Relaxed structures from a DFT study of these cases:
- a 2-atom Mn cluster on bare monoclinic HfO2(-111)
- a single Mn adatom on bare monoclinic HfO2(-111)
- a 3-atom Mn cluster on bare monoclinic HfO2(-111)
- a 4-atom Mn cluster on bare monoclinic HfO2(-111)
- a 5-atom Mn cluster on bare monoclinic HfO2(-111)
- a 6-atom Mn cluster on bare monoclinic HfO2(-111)

They can include metastable forms and reference structures, such as a clean host or a free molecule. Learned potentials proposed many of the starting structures, and made any amorphous part.

A slab (Hf36Mn5O72, net moment 7 μB), relaxed in r2SCAN+rVV10 with the first 36 atoms held:
113
Lattice="11.8704 0 0 -4.9449 11.0328 0 0 0 27.3" pbc="T T F"
O 7.924 3.174 2
O 2.319 6.852 2
O -3.286 10.529 2
O 10.59 0.416 2.448
O 4.985 4.093 2.448
O -0.62 7.771 2.448
O 4.385 0.5 2.553
O -1.22 4.177 2.553
O 5.045 7.855 2.553
O 8.164 0.628 2.949
Hf 9.442 2.306 2.904
O 2.559 4.306 2.949
Hf 3.837 5.984 2.904
O -3.046 7.983 2.949
Hf -1.768 9.662 2.904
O 1.771 1.988 3.136
O 8.036 5.665 3.136
O 2.431 9.343 3.136
Hf 3.79 2.556 3.16
Hf -1.815 6.234 3.16
Hf 4.451 9.911 3.16
Hf 6.25 0.095 3.445
Hf 0.579 0.316 3.425
Hf 0.645 3.772 3.445
Hf 6.844 3.994 3.425
Hf 6.91 7.45 3.445
Hf 1.239 7.671 3.425
O 5.826 2.098 3.943
O 0.221 5.776 3.943
O 6.486 9.454 3.943
O -0.571 2.208 4.154
O 5.695 5.886 4.154
O 0.09 9.564 4.154
O 8.513 3.06 4.492
O 2.908 6.738 4.492
O -2.697 10.416 4.492
O 3.738 2.884 5.132
O -1.874 6.571 5.138
O 4.394 10.262 5.123
O 6.64 0.187 5.504
O 1.031 3.858 5.494
O 7.296 7.509 5.503
O 0.223 0.277 5.723
O 6.505 3.95 5.73
O 0.885 7.616 5.74
Hf 5.492 2.015 6.032
Hf -0.125 5.704 6.028
Hf 6.144 9.389 6.052
O 4.226 0.43 6.216
O -1.393 4.107 6.192
O 4.878 7.775 6.208
Hf -0.292 2.239 6.271
Hf 5.98 5.917 6.27
Hf 0.38 9.603 6.305
Hf 8.541 3.542 6.497
Hf 2.928 7.22 6.485
Hf -2.674 10.874 6.488
O 9.645 1.687 6.604
O 4.029 5.349 6.554
O -1.564 9.023 6.571
Hf 2.772 3.764 6.723
Hf 8.389 0.067 6.754
Hf -2.843 7.457 6.758
O 1.762 1.836 7.032
O 2.429 9.195 7.034
O 8.025 5.518 7.097
O -3.974 9.289 7.225
O 7.22 1.938 7.289
O 1.604 5.584 7.283
O 4.534 2.913 7.642
O 5.136 10.221 7.623
O -1.081 6.544 7.658
O -0.225 2.759 8.295
O 5.975 6.316 8.306
O 0.365 9.97 8.32
O 8.832 3.583 8.63
O 3.2 7.213 8.591
O -2.303 11.003 8.623
O 2.441 3.665 8.822
O 8.005 0.009 8.857
O -3.158 7.386 8.856
Hf 1.479 1.744 9.243
O 0.12 0.14 9.33
Hf 7.587 2.017 9.335
Hf 7.709 5.489 9.337
Hf 1.984 5.652 9.33
Hf 2.026 9.119 9.333
Hf -3.555 9.436 9.393
Hf 4.499 3.295 9.603
Hf -1.118 6.847 9.624
O 6.51 3.852 9.719
O 0.892 7.409 9.691
O 6.32 8.789 9.722
Hf 5.054 10.553 9.674
O 5.658 1.523 9.832
Hf 4.984 7.158 9.801
Hf -1.215 3.408 9.871
O 0.116 5.06 9.918
Hf -0.515 10.842 10.001
O 9.42 1.65 10.232
O 3.871 5.301 10.228
O -1.556 8.861 10.196
O -2.339 5.329 10.337
O 3.896 8.957 10.312
O 3.258 1.889 10.489
O 0.262 2.318 10.811
O 6.63 6.462 10.846
O 1.078 9.995 10.788
Mn 0.271 0.296 11.453
Mn 7.102 8.253 11.776
Mn -2.414 9.543 11.885
Mn 2.681 0.988 12.244
Mn -4.059 10.214 13.637

A slab (Hf36Mn5O72, net moment 21 μB), relaxed in r2SCAN+rVV10 with the first 36 atoms held:
113
Lattice="11.8704 0 0 -4.9449 11.0328 0 0 0 27.3" pbc="T T F"
O 7.924 3.174 2
O 2.319 6.852 2
O -3.286 10.529 2
O 10.59 0.416 2.448
O 4.985 4.093 2.448
O -0.62 7.771 2.448
O 4.385 0.5 2.553
O -1.22 4.177 2.553
O 5.045 7.855 2.553
O 8.164 0.628 2.949
Hf 9.442 2.306 2.904
O 2.559 4.306 2.949
Hf 3.837 5.984 2.904
O -3.046 7.983 2.949
Hf -1.768 9.662 2.904
O 1.771 1.988 3.136
O 8.036 5.665 3.136
O 2.431 9.343 3.136
Hf 3.79 2.556 3.16
Hf -1.815 6.234 3.16
Hf 4.451 9.911 3.16
Hf 6.25 0.095 3.445
Hf 0.579 0.316 3.425
Hf 0.645 3.772 3.445
Hf 6.844 3.994 3.425
Hf 6.91 7.45 3.445
Hf 1.239 7.671 3.425
O 5.826 2.098 3.943
O 0.221 5.776 3.943
O 6.486 9.454 3.943
O -0.571 2.208 4.154
O 5.695 5.886 4.154
O 0.09 9.564 4.154
O 8.513 3.06 4.492
O 2.908 6.738 4.492
O -2.697 10.416 4.492
O 3.737 2.885 5.135
O -1.87 6.59 5.132
O 4.399 10.263 5.125
O 6.646 0.186 5.502
O 1.029 3.86 5.498
O 7.301 7.523 5.504
O 0.23 0.275 5.725
O 6.49 3.932 5.735
O 0.89 7.619 5.749
Hf 5.487 2.009 6.04
Hf -0.14 5.716 6.043
Hf 6.155 9.388 6.054
O 4.216 0.431 6.207
O -1.406 4.107 6.169
O 4.882 7.774 6.201
Hf -0.297 2.242 6.26
Hf 5.974 5.923 6.252
Hf 0.395 9.608 6.298
Hf 8.536 3.518 6.468
O 4.03 5.339 6.545
Hf 2.936 7.213 6.495
Hf -2.673 10.871 6.499
O 9.64 1.683 6.589
O -1.545 9.036 6.585
Hf 2.768 3.767 6.726
Hf 8.399 0.053 6.771
Hf -2.825 7.47 6.768
O 1.75 1.843 7.038
O 8.019 5.509 7.035
O 2.46 9.185 7.046
O 7.218 1.911 7.311
O 1.604 5.593 7.293
O -3.958 9.294 7.255
O 5.154 10.223 7.621
O 4.505 2.876 7.663
O -1.128 6.52 7.66
O -0.245 2.796 8.27
O 5.963 6.311 8.288
O 0.47 10.089 8.278
O 8.823 3.587 8.599
O 3.244 7.196 8.608
O -2.367 11.018 8.651
O 2.425 3.678 8.832
O 8.079 0.015 8.909
O -3.213 7.358 8.852
Hf 1.424 1.763 9.211
Hf 7.687 5.415 9.189
Hf 1.994 5.676 9.338
Hf 2.049 9.126 9.349
O 0.142 0.174 9.367
Hf 7.596 2.008 9.358
Hf -3.583 9.406 9.438
Hf 4.458 3.263 9.624
O 6.477 3.821 9.621
Hf -1.135 6.891 9.686
O 0.908 7.435 9.668
O 6.323 8.778 9.654
Hf 5.107 10.48 9.701
Hf -1.246 3.512 9.824
O 5.683 1.54 9.913
O 0.079 5.122 9.902
Hf 5.053 7.14 9.853
O -1.46 8.938 9.859
Hf -0.503 10.879 9.933
O 9.451 1.74 10.327
O 3.878 5.272 10.253
O 3.916 8.921 10.343
O 3.194 1.783 10.449
O 9.426 5.322 10.384
O 0.264 2.543 10.795
O 6.697 6.316 10.791
O 1.05 9.976 10.784
Mn 8.353 6.928 11.75
Mn -0.392 0.979 11.766
Mn -1.937 9.02 11.819
Mn 2.454 0.506 12.057
Mn 7.502 9.641 12.409

A slab (Hf36Mn5O72, net moment 3 μB), relaxed in r2SCAN+rVV10 with the first 36 atoms held:
113
Lattice="11.8704 0 0 -4.9449 11.0328 0 0 0 27.3" pbc="T T F"
O 7.924 3.174 2
O 2.319 6.852 2
O -3.286 10.529 2
O 10.59 0.416 2.448
O 4.985 4.093 2.448
O -0.62 7.771 2.448
O 4.385 0.5 2.553
O -1.22 4.177 2.553
O 5.045 7.855 2.553
O 8.164 0.628 2.949
Hf 9.442 2.306 2.904
O 2.559 4.306 2.949
Hf 3.837 5.984 2.904
O -3.046 7.983 2.949
Hf -1.768 9.662 2.904
O 1.771 1.988 3.136
O 8.036 5.665 3.136
O 2.431 9.343 3.136
Hf 3.79 2.556 3.16
Hf -1.815 6.234 3.16
Hf 4.451 9.911 3.16
Hf 6.25 0.095 3.445
Hf 0.579 0.316 3.425
Hf 0.645 3.772 3.445
Hf 6.844 3.994 3.425
Hf 6.91 7.45 3.445
Hf 1.239 7.671 3.425
O 5.826 2.098 3.943
O 0.221 5.776 3.943
O 6.486 9.454 3.943
O -0.571 2.208 4.154
O 5.695 5.886 4.154
O 0.09 9.564 4.154
O 8.513 3.06 4.492
O 2.908 6.738 4.492
O -2.697 10.416 4.492
O 3.733 2.899 5.124
O -1.871 6.557 5.132
O 4.39 10.246 5.136
O 6.634 0.157 5.505
O 1.033 3.861 5.501
O 7.295 7.536 5.494
O 0.226 0.263 5.739
O 6.486 3.951 5.723
O 0.895 7.624 5.725
Hf -0.114 5.695 6.03
Hf 6.138 9.382 6.029
Hf 5.49 2.03 6.052
O 4.223 0.419 6.228
O -1.38 4.109 6.232
O 4.875 7.783 6.196
Hf -0.281 2.247 6.303
Hf 5.976 5.917 6.276
Hf 0.375 9.589 6.273
Hf 8.528 3.521 6.49
Hf 2.936 7.221 6.495
O -1.585 9.028 6.546
Hf -2.676 10.89 6.48
O 9.65 1.671 6.579
O 4.042 5.361 6.598
Hf 2.782 3.747 6.748
Hf -2.84 7.437 6.727
Hf 8.367 0.098 6.758
O 1.779 1.833 7.037
O 8.021 5.513 7.039
O 2.415 9.192 7.088
O 7.241 1.935 7.234
O 1.623 5.612 7.277
O -4.004 9.264 7.283
O 4.481 2.871 7.625
O -1.065 6.613 7.631
O 5.179 10.22 7.654
O -0.244 2.636 8.322
O 6.032 6.427 8.303
O 0.347 9.943 8.314
O 8.887 3.648 8.624
O 3.219 7.256 8.628
O -2.426 10.907 8.597
O -3.17 7.343 8.823
O 3.073 11.03 8.839
O 2.411 3.675 8.857
Hf 1.379 1.745 9.317
Hf 7.71 5.427 9.292
Hf 1.995 5.694 9.324
Hf -3.63 9.325 9.331
Hf 7.669 2.043 9.408
O 6.407 3.801 9.399
Hf 2.094 9.164 9.36
Hf -1.097 6.97 9.591
Hf 5.136 10.531 9.623
O 0.233 0.063 9.7
O 5.634 1.424 9.672
Hf 4.409 3.202 9.653
O 0.063 5.176 9.722
O 0.914 7.509 9.771
Hf -0.631 10.823 9.797
Hf -1.245 3.556 9.9
Hf 5.053 7.09 9.884
O 6.376 8.741 9.901
O 9.659 1.499 10.058
O 3.831 5.302 10.231
O -1.744 8.977 10.227
O 3.234 1.611 10.314
O 3.918 8.999 10.34
O -2.317 5.535 10.425
O 0.412 2.62 10.848
O 6.519 6.039 10.826
O 1.012 10.164 10.848
Mn 6.386 1.001 11.678
Mn 6.656 3.893 11.692
Mn 8.82 2.038 12.079
Mn 9.209 4.532 12.228
Mn -0.572 2.88 12.54

A slab (Hf36Mn5O72, net moment 3 μB), relaxed in r2SCAN+rVV10 with the first 36 atoms held:
113
Lattice="11.8704 0 0 -4.9449 11.0328 0 0 0 27.3" pbc="T T F"
O 7.924 3.174 2
O 2.319 6.852 2
O -3.286 10.529 2
O 10.59 0.416 2.448
O 4.985 4.093 2.448
O -0.62 7.771 2.448
O 4.385 0.5 2.553
O -1.22 4.177 2.553
O 5.045 7.855 2.553
O 8.164 0.628 2.949
Hf 9.442 2.306 2.904
O 2.559 4.306 2.949
Hf 3.837 5.984 2.904
O -3.046 7.983 2.949
Hf -1.768 9.662 2.904
O 1.771 1.988 3.136
O 8.036 5.665 3.136
O 2.431 9.343 3.136
Hf 3.79 2.556 3.16
Hf -1.815 6.234 3.16
Hf 4.451 9.911 3.16
Hf 6.25 0.095 3.445
Hf 0.579 0.316 3.425
Hf 0.645 3.772 3.445
Hf 6.844 3.994 3.425
Hf 6.91 7.45 3.445
Hf 1.239 7.671 3.425
O 5.826 2.098 3.943
O 0.221 5.776 3.943
O 6.486 9.454 3.943
O -0.571 2.208 4.154
O 5.695 5.886 4.154
O 0.09 9.564 4.154
O 8.513 3.06 4.492
O 2.908 6.738 4.492
O -2.697 10.416 4.492
O 3.74 2.903 5.137
O -1.878 6.576 5.114
O 4.397 10.246 5.129
O 6.644 0.184 5.501
O 1.033 3.84 5.502
O 7.29 7.538 5.496
O 0.234 0.271 5.731
O 6.492 3.944 5.736
O 0.887 7.627 5.732
Hf 5.484 2.035 6.031
Hf -0.115 5.702 6.046
Hf 6.145 9.375 6.026
O 4.22 0.429 6.171
O -1.387 4.097 6.206
O 4.88 7.783 6.23
Hf -0.287 2.244 6.281
Hf 5.983 5.927 6.306
Hf 0.376 9.595 6.271
Hf 8.536 3.555 6.502
Hf 2.925 7.182 6.502
Hf -2.658 10.89 6.474
O 9.633 1.682 6.573
O 4.045 5.342 6.567
O -1.557 9.034 6.599
Hf 8.379 0.098 6.725
Hf -2.833 7.417 6.727
Hf 2.764 3.784 6.759
O 1.788 1.837 7.041
O 8.012 5.523 7.047
O 2.441 9.18 7.044
O 7.222 1.942 7.291
O 1.617 5.598 7.258
O -3.984 9.287 7.266
O -1.147 6.536 7.587
O 5.189 10.266 7.626
O 4.523 2.866 7.662
O -0.25 2.627 8.309
O 5.963 6.339 8.344
O 0.455 10.145 8.276
O 3.244 7.227 8.635
O -2.351 10.94 8.601
O 8.843 3.594 8.653
O 8.038 0.012 8.812
O -3.224 7.36 8.837
O 2.446 3.697 8.854
Hf 1.493 1.742 9.238
Hf 2.168 9.098 9.24
Hf 7.616 2 9.338
Hf -3.625 9.372 9.305
Hf 7.617 5.492 9.41
Hf 1.943 5.708 9.45
O 0.794 7.517 9.37
O 0.254 0.125 9.626
Hf 4.49 3.181 9.633
Hf -1.22 6.982 9.595
Hf 5.154 10.619 9.585
O 6.497 3.763 9.676
O -0.024 5.107 9.657
O 6.355 8.842 9.831
O 5.748 1.409 9.922
Hf -1.244 3.444 9.877
Hf -0.513 10.789 9.859
Hf 5.019 7.197 9.956
O 9.485 1.594 10.236
O -1.76 9.01 10.191
O 3.296 1.635 10.319
O 3.975 5.157 10.292
O 3.962 9.126 10.274
O -2.359 5.405 10.445
O 0.454 2.547 10.781
O 6.577 6.316 10.832
O 0.955 9.711 10.804
Mn 0.882 7.757 11.597
Mn -0.689 5.468 11.862
Mn 2.991 5.675 12.008
Mn 0.98 3.597 12.3
Mn 1.102 6.091 13.566

A slab (Hf36Mn5O72, net moment 11 μB), relaxed in PBEsol with the first 36 atoms held:
113
Lattice="11.8704 0 0 -4.9449 11.0328 0 0 0 27.3" pbc="T T F"
O 7.924 3.174 2
O 2.319 6.852 2
O -3.286 10.529 2
O 10.59 0.416 2.448
O 4.985 4.093 2.448
O -0.62 7.771 2.448
O 4.385 0.5 2.553
O -1.22 4.177 2.553
O 5.045 7.855 2.553
O 8.164 0.628 2.949
Hf 9.442 2.306 2.904
O 2.559 4.306 2.949
Hf 3.837 5.984 2.904
O -3.046 7.983 2.949
Hf -1.768 9.662 2.904
O 1.771 1.988 3.136
O 8.036 5.665 3.136
O 2.431 9.343 3.136
Hf 3.79 2.556 3.16
Hf -1.815 6.234 3.16
Hf 4.451 9.911 3.16
Hf 6.25 0.095 3.445
Hf 0.579 0.316 3.425
Hf 0.645 3.772 3.445
Hf 6.844 3.994 3.425
Hf 6.91 7.45 3.445
Hf 1.239 7.671 3.425
O 5.826 2.098 3.943
O 0.221 5.776 3.943
O 6.486 9.454 3.943
O -0.571 2.208 4.154
O 5.695 5.886 4.154
O 0.09 9.564 4.154
O 8.513 3.06 4.492
O 2.908 6.738 4.492
O -2.697 10.416 4.492
O 3.735 2.89 5.134
O -1.877 6.576 5.138
O 4.402 10.257 5.119
O 6.634 0.187 5.493
O 1.026 3.863 5.498
O 7.301 7.523 5.503
O 0.224 0.269 5.728
O 6.496 3.939 5.725
O 0.887 7.608 5.742
Hf 5.474 2.011 6.028
Hf -0.143 5.711 6.038
Hf 6.165 9.374 6.041
O 4.214 0.429 6.211
O -1.4 4.098 6.185
O 4.881 7.77 6.197
Hf -0.287 2.243 6.272
Hf 5.977 5.921 6.259
Hf 0.39 9.6 6.282
Hf 8.536 3.522 6.471
Hf 2.932 7.205 6.492
Hf -2.686 10.87 6.506
O 9.644 1.678 6.596
O 4.032 5.338 6.552
O -1.549 9.035 6.576
Hf 8.376 0.063 6.733
Hf 2.763 3.762 6.737
Hf -2.827 7.478 6.786
O 1.753 1.842 7.032
O 2.454 9.177 7.017
O 8.016 5.508 7.052
O 7.22 1.925 7.276
O 1.608 5.584 7.298
O -3.964 9.29 7.261
O 5.128 10.216 7.6
O 4.513 2.888 7.654
O -1.117 6.534 7.663
O -0.234 2.769 8.296
O 5.966 6.314 8.297
O 0.474 10.067 8.259
O 8.827 3.591 8.61
O 3.232 7.211 8.614
O -2.377 11.017 8.643
O 8.027 0 8.841
O 2.433 3.659 8.846
O -3.214 7.361 8.861
Hf 7.707 5.423 9.209
Hf 1.465 1.753 9.266
Hf 7.593 2.009 9.317
Hf 1.999 5.663 9.343
Hf 2.043 9.101 9.329
O 0.087 0.163 9.362
Hf -3.6 9.424 9.486
Hf 4.486 3.274 9.615
Hf 5.049 10.534 9.595
O 6.491 3.83 9.65
Hf -1.134 6.862 9.683
O 0.911 7.406 9.696
O 6.301 8.804 9.653
Hf 5.053 7.168 9.84
O -1.413 8.924 9.821
O 5.694 1.532 9.863
Hf -1.231 3.449 9.854
O 0.092 5.078 9.914
Hf -0.485 10.858 9.899
O 9.425 1.645 10.225
O 3.888 5.28 10.238
O 3.908 8.97 10.319
O 9.453 5.317 10.378
O 3.262 1.807 10.473
O 0.219 2.422 10.841
O 6.694 6.364 10.807
O 1.05 9.964 10.77
Mn 0.125 0.575 11.458
Mn 8.275 7.133 11.656
Mn -1.975 9.053 11.695
Mn 2.529 0.531 11.854
Mn -3.896 9.666 12.653

A slab (Hf36Mn5O72, net moment 11 μB), relaxed in rev-vdW-DF2 with the first 36 atoms held:
113
Lattice="11.8704 0 0 -4.9449 11.0328 0 0 0 27.3" pbc="T T F"
O 7.924 3.174 2
O 2.319 6.852 2
O -3.286 10.529 2
O 10.59 0.416 2.448
O 4.985 4.093 2.448
O -0.62 7.771 2.448
O 4.385 0.5 2.553
O -1.22 4.177 2.553
O 5.045 7.855 2.553
O 8.164 0.628 2.949
Hf 9.442 2.306 2.904
O 2.559 4.306 2.949
Hf 3.837 5.984 2.904
O -3.046 7.983 2.949
Hf -1.768 9.662 2.904
O 1.771 1.988 3.136
O 8.036 5.665 3.136
O 2.431 9.343 3.136
Hf 3.79 2.556 3.16
Hf -1.815 6.234 3.16
Hf 4.451 9.911 3.16
Hf 6.25 0.095 3.445
Hf 0.579 0.316 3.425
Hf 0.645 3.772 3.445
Hf 6.844 3.994 3.425
Hf 6.91 7.45 3.445
Hf 1.239 7.671 3.425
O 5.826 2.098 3.943
O 0.221 5.776 3.943
O 6.486 9.454 3.943
O -0.571 2.208 4.154
O 5.695 5.886 4.154
O 0.09 9.564 4.154
O 8.513 3.06 4.492
O 2.908 6.738 4.492
O -2.697 10.416 4.492
O 3.729 2.889 5.148
O 4.399 10.259 5.133
O -1.879 6.579 5.152
O 6.639 0.189 5.506
O 1.032 3.863 5.513
O 7.306 7.526 5.518
O 6.492 3.939 5.744
O 0.222 0.267 5.75
O 0.883 7.607 5.762
Hf 5.475 2.015 6.048
Hf -0.141 5.714 6.06
Hf 6.165 9.377 6.063
O 4.21 0.429 6.234
O -1.401 4.098 6.205
O 4.878 7.772 6.218
Hf -0.286 2.244 6.297
Hf 5.976 5.923 6.282
Hf 0.39 9.601 6.308
Hf 8.534 3.519 6.49
Hf 2.929 7.2 6.513
Hf -2.688 10.866 6.531
O 9.643 1.673 6.614
O 4.031 5.334 6.579
O -1.551 9.03 6.598
Hf 8.374 0.055 6.761
Hf 2.761 3.753 6.766
Hf -2.83 7.469 6.812
O 2.452 9.175 7.043
O 1.752 1.838 7.069
O 8.016 5.507 7.081
O 7.212 1.92 7.313
O 1.601 5.579 7.336
O -3.971 9.287 7.304
O 5.132 10.204 7.646
O 4.521 2.887 7.695
O -1.115 6.521 7.706
O -0.24 2.764 8.338
O 5.955 6.301 8.339
O 0.464 10.066 8.302
O 8.826 3.584 8.639
O 3.237 7.209 8.648
O -2.376 11.014 8.693
O 2.433 3.657 8.889
O -3.211 7.354 8.904
O 3.08 11.025 8.884
Hf 1.458 1.751 9.329
Hf 7.707 5.421 9.26
O 0.092 0.158 9.443
Hf 7.589 2.003 9.366
Hf 1.994 5.66 9.394
Hf 2.04 9.103 9.384
Hf -3.6 9.408 9.547
Hf 4.482 3.272 9.672
O 6.49 3.828 9.712
Hf -1.142 6.855 9.739
O 0.903 7.408 9.745
O 6.301 8.798 9.715
Hf 5.051 10.53 9.652
O 5.689 1.521 9.916
Hf -1.241 3.445 9.911
Hf 5.047 7.158 9.902
O -1.43 8.916 9.903
O 0.093 5.072 9.972
Hf -0.497 10.853 9.962
O 9.418 1.641 10.296
O 3.878 5.281 10.311
O 9.45 5.294 10.438
O 3.902 8.962 10.394
O 3.255 1.808 10.542
O 1.054 9.969 10.836
O 0.225 2.437 10.91
O 6.695 6.353 10.872
Mn 0.117 0.593 11.596
Mn 8.251 7.112 11.818
Mn -1.987 9.044 11.805
Mn 2.55 0.546 11.977
Mn -3.916 9.663 12.834

A slab (Hf36Mn5O72, net moment 3 μB), relaxed in PBEsol with the first 36 atoms held:
113
Lattice="11.8704 0 0 -4.9449 11.0328 0 0 0 27.3" pbc="T T F"
O 7.924 3.174 2
O 2.319 6.852 2
O -3.286 10.529 2
O 10.59 0.416 2.448
O 4.985 4.093 2.448
O -0.62 7.771 2.448
O 4.385 0.5 2.553
O -1.22 4.177 2.553
O 5.045 7.855 2.553
O 8.164 0.628 2.949
Hf 9.442 2.306 2.904
O 2.559 4.306 2.949
Hf 3.837 5.984 2.904
O -3.046 7.983 2.949
Hf -1.768 9.662 2.904
O 1.771 1.988 3.136
O 8.036 5.665 3.136
O 2.431 9.343 3.136
Hf 3.79 2.556 3.16
Hf -1.815 6.234 3.16
Hf 4.451 9.911 3.16
Hf 6.25 0.095 3.445
Hf 0.579 0.316 3.425
Hf 0.645 3.772 3.445
Hf 6.844 3.994 3.425
Hf 6.91 7.45 3.445
Hf 1.239 7.671 3.425
O 5.826 2.098 3.943
O 0.221 5.776 3.943
O 6.486 9.454 3.943
O -0.571 2.208 4.154
O 5.695 5.886 4.154
O 0.09 9.564 4.154
O 8.513 3.06 4.492
O 2.908 6.738 4.492
O -2.697 10.416 4.492
O 3.738 2.901 5.137
O -1.881 6.572 5.117
O 4.398 10.247 5.128
O 6.64 0.185 5.497
O 1.027 3.835 5.5
O 7.291 7.538 5.495
O 0.236 0.272 5.728
O 6.494 3.942 5.733
O 0.886 7.628 5.724
Hf 5.477 2.029 6.029
Hf -0.121 5.701 6.041
Hf 6.143 9.369 6.02
O 4.213 0.428 6.168
O -1.392 4.096 6.212
O 4.877 7.781 6.207
Hf -0.286 2.248 6.281
Hf 5.986 5.93 6.295
Hf 0.378 9.598 6.27
Hf 8.528 3.544 6.501
Hf 2.919 7.185 6.493
Hf -2.666 10.888 6.474
O 9.634 1.679 6.567
O 4.051 5.344 6.569
O -1.558 9.04 6.603
Hf 8.378 0.097 6.726
Hf -2.83 7.423 6.736
Hf 2.769 3.788 6.76
O 2.439 9.185 7.033
O 1.772 1.839 7.053
O 8.008 5.518 7.06
O 1.622 5.596 7.232
O 7.216 1.925 7.288
O -3.983 9.287 7.265
O -1.149 6.545 7.588
O 5.19 10.261 7.624
O 4.522 2.865 7.664
O -0.264 2.64 8.322
O 5.97 6.374 8.327
O 0.465 10.166 8.271
O 8.832 3.556 8.636
O 3.271 7.24 8.612
O -2.353 10.945 8.6
O 8.049 0.007 8.818
O 2.454 3.697 8.849
O -3.226 7.366 8.842
Hf 1.498 1.741 9.236
Hf 2.182 9.094 9.231
Hf 7.604 1.991 9.335
O 0.788 7.529 9.297
Hf -3.615 9.377 9.304
Hf 7.631 5.474 9.382
Hf 1.975 5.737 9.417
O 0.255 0.136 9.634
Hf 4.475 3.186 9.643
O 6.484 3.762 9.648
O -0.006 5.117 9.631
Hf -1.225 6.968 9.607
Hf 5.16 10.61 9.582
O 6.368 8.851 9.85
Hf -1.267 3.429 9.879
Hf 5.044 7.188 9.933
Hf -0.504 10.775 9.858
O 5.743 1.413 9.951
O 9.483 1.601 10.243
O -1.764 9.01 10.194
O 3.293 1.624 10.306
O 3.972 5.195 10.311
O -2.343 5.347 10.341
O 3.983 9.11 10.277
O 0.446 2.554 10.809
O 6.586 6.301 10.809
O 0.955 9.676 10.795
Mn 1.01 7.705 11.442
Mn 0.002 5.425 11.575
Mn 2.768 5.487 11.918
Mn 1.075 3.629 12.186
Mn 1.128 6.287 13.317

A slab (Hf36Mn5O72, net moment 1 μB), relaxed in rev-vdW-DF2 with the first 36 atoms held:
113
Lattice="11.8704 0 0 -4.9449 11.0328 0 0 0 27.3" pbc="T T F"
O 7.924 3.174 2
O 2.319 6.852 2
O -3.286 10.529 2
O 10.59 0.416 2.448
O 4.985 4.093 2.448
O -0.62 7.771 2.448
O 4.385 0.5 2.553
O -1.22 4.177 2.553
O 5.045 7.855 2.553
O 8.164 0.628 2.949
Hf 9.442 2.306 2.904
O 2.559 4.306 2.949
Hf 3.837 5.984 2.904
O -3.046 7.983 2.949
Hf -1.768 9.662 2.904
O 1.771 1.988 3.136
O 8.036 5.665 3.136
O 2.431 9.343 3.136
Hf 3.79 2.556 3.16
Hf -1.815 6.234 3.16
Hf 4.451 9.911 3.16
Hf 6.25 0.095 3.445
Hf 0.579 0.316 3.425
Hf 0.645 3.772 3.445
Hf 6.844 3.994 3.425
Hf 6.91 7.45 3.445
Hf 1.239 7.671 3.425
O 5.826 2.098 3.943
O 0.221 5.776 3.943
O 6.486 9.454 3.943
O -0.571 2.208 4.154
O 5.695 5.886 4.154
O 0.09 9.564 4.154
O 8.513 3.06 4.492
O 2.908 6.738 4.492
O -2.697 10.416 4.492
O -1.88 6.583 5.132
O 4.399 10.255 5.142
O 3.732 2.906 5.152
O 6.645 0.188 5.51
O 1.035 3.839 5.514
O 7.3 7.54 5.51
O 0.234 0.272 5.749
O 0.881 7.626 5.746
O 6.489 3.941 5.753
Hf 5.478 2.031 6.048
Hf 6.145 9.374 6.043
Hf -0.121 5.705 6.065
O 4.209 0.428 6.18
O -1.396 4.095 6.215
O 4.872 7.784 6.218
Hf -0.286 2.251 6.302
Hf 5.986 5.933 6.312
Hf 0.379 9.6 6.296
Hf 8.528 3.538 6.518
Hf 2.917 7.183 6.516
Hf -2.669 10.887 6.497
O 9.637 1.673 6.59
O 4.053 5.34 6.6
O -1.556 9.035 6.631
Hf 8.377 0.088 6.755
Hf 2.764 3.781 6.793
Hf -2.827 7.415 6.769
O 1.767 1.84 7.09
O 8.009 5.513 7.086
O 2.441 9.184 7.055
O 7.208 1.918 7.323
O 1.615 5.591 7.277
O -3.988 9.284 7.305
O -1.155 6.512 7.641
O 4.519 2.849 7.705
O 5.191 10.245 7.672
O 0.462 10.187 8.31
O -0.27 2.667 8.358
O 5.98 6.404 8.353
O -2.349 10.949 8.638
O 8.843 3.544 8.658
O 3.286 7.242 8.655
O 8.054 0.009 8.864
O 2.457 3.706 8.906
O -3.21 7.37 8.891
Hf 1.484 1.755 9.298
O 0.779 7.54 9.273
Hf 2.168 9.094 9.28
Hf 7.606 1.989 9.384
Hf 7.643 5.473 9.415
Hf -3.607 9.379 9.357
Hf 1.985 5.749 9.475
Hf 5.151 10.613 9.646
O 0.249 0.143 9.679
Hf 4.481 3.184 9.691
O 6.484 3.77 9.678
O 0.011 5.121 9.736
Hf -1.203 6.955 9.678
Hf -1.268 3.443 9.935
O 6.374 8.855 9.911
Hf -0.515 10.784 9.916
O 5.741 1.422 10.017
Hf 5.069 7.201 9.977
O 9.475 1.607 10.321
O -1.76 9.012 10.268
O 3.282 1.633 10.382
O 3.971 5.213 10.387
O -2.364 5.326 10.375
O 3.973 9.106 10.359
O 0.425 2.559 10.876
O 6.601 6.297 10.862
O 0.953 9.7 10.865
Mn 1.059 7.766 11.479
Mn 0.209 5.481 11.688
Mn 2.878 5.461 12.036
Mn 1.115 3.582 12.337
Mn 1.293 6.498 13.474
